Relaxed surfaces of Zr8S8NO7 (P-4m2)

Miller indices refer to the conventional cell with roughly a = 7.3 Å, c = 6.4 Å. A slab's termination, or an adsorbate's site, needn't be the most stable one. Unless it was free, the lattice is the bulk crystal's, which may come from another functional.

A (001) slab (2 N, 14 O, 16 S and 16 Zr atoms), relaxed in r2SCAN:
48
Lattice="7.2393 0 0 0 7.2393 0 0 0 26.1349" pbc="T T F"
S 1.836 0 7.416
S 5.404 0 7.416
S 1.863 3.62 7.424
S 5.376 3.62 7.424
Zr 3.62 1.831 8.632
Zr 3.62 5.408 8.632
Zr 0 1.775 8.709
Zr 0 5.464 8.709
N 0 0 9.894
O 3.62 0 9.886
O 1.836 1.832 9.9
O 5.404 1.832 9.9
O 0 3.62 9.902
O 3.62 3.62 9.913
O 1.836 5.408 9.9
O 5.404 5.408 9.9
Zr 1.79 0 11.068
Zr 5.45 0 11.068
Zr 1.816 3.62 11.136
Zr 5.423 3.62 11.136
S 0 1.83 12.285
S 3.62 1.826 12.28
S 0 5.409 12.285
S 3.62 5.413 12.28
S 1.83 0 13.85
S 5.409 0 13.85
S 1.826 3.62 13.854
S 5.413 3.62 13.854
Zr 3.62 1.816 14.999
Zr 3.62 5.423 14.999
Zr 0 1.79 15.067
Zr 0 5.45 15.067
N 0 0 16.241
O 3.62 0 16.233
O 1.832 1.836 16.235
O 5.408 1.836 16.235
O 0 3.62 16.249
O 3.62 3.62 16.222
O 1.832 5.404 16.235
O 5.408 5.404 16.235
Zr 1.775 0 17.425
Zr 5.464 0 17.425
Zr 1.831 3.62 17.503
Zr 5.408 3.62 17.503
S 0 1.836 18.719
S 3.62 1.863 18.711
S 0 5.404 18.719
S 3.62 5.376 18.711

A (001) slab with F added as an adsorbate (1 F, 2 N, 14 O, 16 S and 16 Zr atoms), relaxed in r2SCAN with the first 24 atoms held:
49
Lattice="7.2393 0 0 0 7.2393 0 0 0 26.1349" pbc="T T F"
S 1.836 0 6.166
S 5.404 0 6.166
S 1.863 3.62 6.174
S 5.376 3.62 6.174
Zr 3.62 1.831 7.382
Zr 3.62 5.408 7.382
Zr 0 1.775 7.459
Zr 0 5.464 7.459
N 0 0 8.644
O 3.62 0 8.636
O 1.836 1.832 8.65
O 5.404 1.832 8.65
O 1.836 5.408 8.65
O 5.404 5.408 8.65
O 0 3.62 8.652
O 3.62 3.62 8.663
Zr 1.79 0 9.818
Zr 5.45 0 9.818
Zr 1.816 3.62 9.886
Zr 5.423 3.62 9.886
S 0 1.83 11.035
S 3.62 1.826 11.03
S 0 5.409 11.035
S 3.62 5.413 11.03
S 1.818 -0.001 12.622
S 1.814 3.623 12.642
S 5.42 7.237 12.632
S 5.427 3.621 12.651
Zr 3.625 1.811 13.742
Zr 3.624 5.422 13.709
Zr 0.001 1.784 13.82
Zr 7.229 5.462 13.781
O 1.819 5.402 14.946
O 1.873 1.833 14.997
O 5.385 1.829 15.022
O 3.603 3.61 15.037
O 5.419 5.397 14.968
O 3.596 7.23 15.029
N 0.008 0.038 15.077
O 0.016 3.56 15.118
Zr 1.752 7.199 16.124
Zr 1.838 3.671 16.19
Zr 5.422 7.189 16.179
Zr 5.391 3.657 16.251
F 1.572 1.837 17.397
S 3.61 5.325 17.486
S 0.057 5.386 17.499
S 4.184 1.769 17.807
S 6.242 1.789 17.952

A (001) slab with F added as an adsorbate (1 F, 2 N, 14 O, 16 S and 16 Zr atoms), relaxed in r2SCAN with the first 24 atoms held:
49
Lattice="7.2393 0 0 0 7.2393 0 0 0 26.1349" pbc="T T F"
S 1.836 0 6.166
S 5.404 0 6.166
S 1.863 3.62 6.174
S 5.376 3.62 6.174
Zr 3.62 1.831 7.382
Zr 3.62 5.408 7.382
Zr 0 1.775 7.459
Zr 0 5.464 7.459
N 0 0 8.644
O 3.62 0 8.636
O 1.836 1.832 8.65
O 5.404 1.832 8.65
O 1.836 5.408 8.65
O 5.404 5.408 8.65
O 0 3.62 8.652
O 3.62 3.62 8.663
Zr 1.79 0 9.818
Zr 5.45 0 9.818
Zr 1.816 3.62 9.886
Zr 5.423 3.62 9.886
S 0 1.83 11.035
S 3.62 1.826 11.03
S 0 5.409 11.035
S 3.62 5.413 11.03
S 5.435 0 12.63
S 1.81 3.62 12.643
S 5.429 3.62 12.636
S 1.803 0 12.653
Zr 3.617 1.839 13.693
Zr 3.617 5.4 13.693
Zr 7.235 1.777 13.852
Zr 7.235 5.463 13.852
O 3.642 0 14.902
O 3.616 3.62 14.937
O 5.41 1.836 15.024
O 0.007 3.62 15.041
O 5.41 5.403 15.024
O 1.822 1.819 15.057
O 1.822 5.42 15.057
N 7.2 0 15.183
Zr 5.304 0 16.085
Zr 1.835 0 16.153
Zr 1.894 3.62 16.236
Zr 5.366 3.62 16.249
S 3.7 1.842 17.472
S 3.7 5.397 17.472
F 0.816 0 17.832
S 0.034 2.585 17.869
S 0.034 4.655 17.869

A (001) slab (2 N, 14 O, 16 S and 16 Zr atoms), relaxed in r2SCAN with the first 24 atoms held:
48
Lattice="7.2393 0 0 0 7.2393 0 0 0 26.1349" pbc="T T F"
S 1.836 0 6.166
S 5.404 0 6.166
S 1.863 3.62 6.174
S 5.376 3.62 6.174
Zr 3.62 1.831 7.382
Zr 3.62 5.408 7.382
Zr 0 1.775 7.459
Zr 0 5.464 7.459
N 0 0 8.644
O 3.62 0 8.636
O 1.836 1.832 8.65
O 5.404 1.832 8.65
O 1.836 5.408 8.65
O 5.404 5.408 8.65
O 0 3.62 8.652
O 3.62 3.62 8.663
Zr 1.79 0 9.818
Zr 5.45 0 9.818
Zr 1.816 3.62 9.886
Zr 5.423 3.62 9.886
S 0 1.83 11.035
S 3.62 1.826 11.03
S 0 5.409 11.035
S 3.62 5.413 11.03
S 1.828 0.052 12.7
S 5.415 3.642 12.694
S 5.413 7.233 12.669
S 1.818 3.556 12.752
Zr 3.707 1.814 13.672
Zr 7.144 1.788 13.711
Zr 3.595 5.432 13.738
Zr 0.03 5.472 13.788
O 5.408 1.843 15.02
O 1.841 5.413 14.961
O 5.408 5.423 15.014
N 0.093 0.13 15.08
O 3.525 0.137 15.1
O 0.083 3.514 15.134
O 3.53 3.485 15.114
Zr 5.455 0.023 16.161
Zr 5.42 3.625 16.221
Zr 1.727 7.117 16.294
Zr 1.831 3.789 16.355
O 1.848 1.842 16.71
S 3.626 5.352 17.537
S 0.037 5.431 17.554
S 4.42 1.791 17.897
S 6.491 1.82 17.884
